Relaxed structures: Zn0.1875Cd0.8125Te/Cd0.6875Mg0.3125Te on Zn0.125Cd0.875Te(001)

Each layer is strained to the substrate's lattice, and an alloy is one quasirandom cell.

Bulk Cd0.6875Mg0.3125Te, strained in its (001) plane (11 Cd, 5 Mg and 16 Te atoms), relaxed in r2SCAN+rVV10:
32
Lattice="9.1542 0 0 0 9.1542 0 0 0 13.0856" pbc="T T T"
Cd 0.001 4.582 0.798
Cd 4.58 4.589 0.787
Cd 9.153 9.147 0.809
Mg 4.577 9.153 0.809
Te 2.292 4.576 2.441
Te 6.866 4.578 2.445
Te 2.313 9.152 2.43
Te 6.839 9.152 2.432
Cd 2.294 2.282 4.09
Cd 6.859 2.283 4.089
Cd 2.294 6.868 4.089
Cd 6.859 6.87 4.089
Te 9.153 2.289 5.732
Te 9.152 6.863 5.73
Te 4.576 2.312 5.754
Te 4.577 6.839 5.75
Mg 4.576 4.577 7.374
Cd 9.142 4.576 7.391
Cd 4.585 9.151 7.37
Cd 9.148 9.153 7.377
Te 2.315 4.607 9.003
Te 6.828 4.578 9.026
Te 2.291 9.128 9.019
Te 6.866 9.153 9.043
Cd 2.302 2.294 10.632
Mg 6.863 2.291 10.624
Mg 2.293 6.864 10.64
Mg 6.861 6.862 10.632
Te 9.132 2.287 12.239
Te 4.578 6.903 12.241
Te 9.153 6.866 12.219
Te 4.61 2.261 12.267

A superlattice of the two layers (38 Cd, 6 Mg, 48 Te and 4 Zn atoms), relaxed in r2SCAN:
96
Lattice="9.1542 0 0 0 9.1542 0 0 0 38.8498" pbc="T T T"
Cd 0.002 4.578 0.728
Zn 0.002 0.004 0.772
Cd 4.577 0.005 0.815
Cd 4.577 4.578 0.801
Te 2.161 0.002 2.317
Te 6.994 0.002 2.315
Te 2.26 4.577 2.406
Te 6.896 4.577 2.403
Cd 2.207 2.264 4.013
Cd 6.947 2.264 4.011
Cd 2.207 6.892 4.011
Cd 6.947 6.892 4.009
Te 4.578 2.281 5.544
Te 4.578 6.873 5.543
Te 0 2.287 5.776
Te 0 6.867 5.775
Zn 0 -0.001 7.188
Cd 4.577 0 7.181
Zn 0 4.577 7.194
Cd 4.577 4.577 7.184
Te 2.182 -0.001 8.688
Te 6.971 -0.001 8.688
Te 2.175 4.577 8.714
Te 6.979 4.577 8.714
Cd 2.218 2.273 10.352
Cd 6.935 2.273 10.352
Cd 2.218 6.879 10.352
Cd 6.935 6.879 10.352
Te 4.577 2.288 11.9
Te 4.577 6.863 11.9
Te -0.001 2.184 12.094
Te -0.001 6.968 12.094
Cd 4.576 4.575 13.548
Cd 9.152 4.575 13.607
Zn -0.001 9.153 13.609
Cd 4.577 9.153 13.55
Te 6.954 -0.001 15.103
Te 2.199 9.153 15.102
Te 2.307 4.576 15.215
Te 6.844 4.575 15.217
Cd 2.281 2.252 16.806
Cd 6.872 2.252 16.808
Cd 2.281 6.9 16.805
Cd 6.873 6.9 16.806
Te 4.576 2.235 18.451
Te 0 2.277 18.46
Te 0 6.873 18.461
Te 4.576 6.921 18.45
Cd 4.578 4.579 20.035
Mg 4.575 0.001 20.095
Cd 0.003 4.575 20.096
Cd 0 9.152 20.125
Te 6.826 0.001 21.716
Te 2.306 4.574 21.717
Te 6.851 4.572 21.713
Te 2.326 9.153 21.721
Cd 2.301 2.286 23.372
Cd 6.852 2.286 23.368
Cd 2.302 6.863 23.368
Cd 6.851 6.864 23.359
Te 4.578 2.314 25.039
Te 9.152 2.289 25.002
Te 4.581 6.832 25.031
Te 9.149 6.864 24.992
Mg 4.583 4.575 26.646
Cd 4.587 9.147 26.643
Cd 9.146 9.151 26.645
Cd 9.143 4.579 26.653
Te 2.32 4.609 28.255
Te 6.829 4.579 28.282
Te 2.29 9.122 28.285
Te 6.866 9.152 28.314
Cd 2.308 2.299 29.881
Mg 6.857 2.3 29.87
Mg 2.299 6.854 29.891
Mg 6.853 6.854 29.881
Te 9.151 6.858 31.441
Te 4.615 2.275 31.515
Te 9.127 2.299 31.467
Te 4.579 6.887 31.486
Cd 0 4.587 33.119
Cd 4.582 4.59 33.144
Mg 4.577 9.149 33.103
Cd 9.15 9.147 33.097
Te 2.313 -0.001 34.703
Te 6.837 9.152 34.711
Te 2.275 4.58 34.782
Te 6.884 4.584 34.792
Cd 2.265 2.259 36.392
Cd 6.889 2.26 36.395
Cd 2.265 6.897 36.396
Cd 6.889 6.899 36.406
Te 4.576 2.287 38.011
Te 4.575 6.872 38.017
Te 0.001 2.172 38.077
Te 0.003 6.987 38.082
